Relaxed crystal structures

Ca3ZnGe3 (C2/m), relaxed in r2SCAN:
{"group": "C2/m", "cell": {"a": 10.671, "b": 4.52, "c": 14.193, "beta": 110.89}, "sites": [["Ca", "4i", 0.0354, 0, 0.3814], ["Ca", "4i", 0.0976, 0, 0.9221], ["Ca", "4i", 0.2439, 0, 0.2261], ["Zn", "4i", 0.2574, 0, 0.6026], ["Ge", "4i", 0.3696, 0, 0.4604], ["Ge", "4i", 0.3878, 0, 0.924], ["Ge", "4i", 0.4595, 0, 0.7683]]}

Ca3ZnGe3 (Imm2), relaxed in r2SCAN:
{"group": "Imm2", "cell": {"a": 4.485, "b": 4.092, "c": 18.102}, "sites": [["Ca", "2b", 0, 0.5, 0], ["Ca", "2a", 0, 0, 0.1809], ["Ca", "2a", 0, 0, 0.8151], ["Zn", "2b", 0, 0.5, 0.4284], ["Ge", "2b", 0, 0.5, 0.5608], ["Ge", "2a", 0, 0, 0.3562], ["Ge", "2a", 0, 0, 0.6448]]}
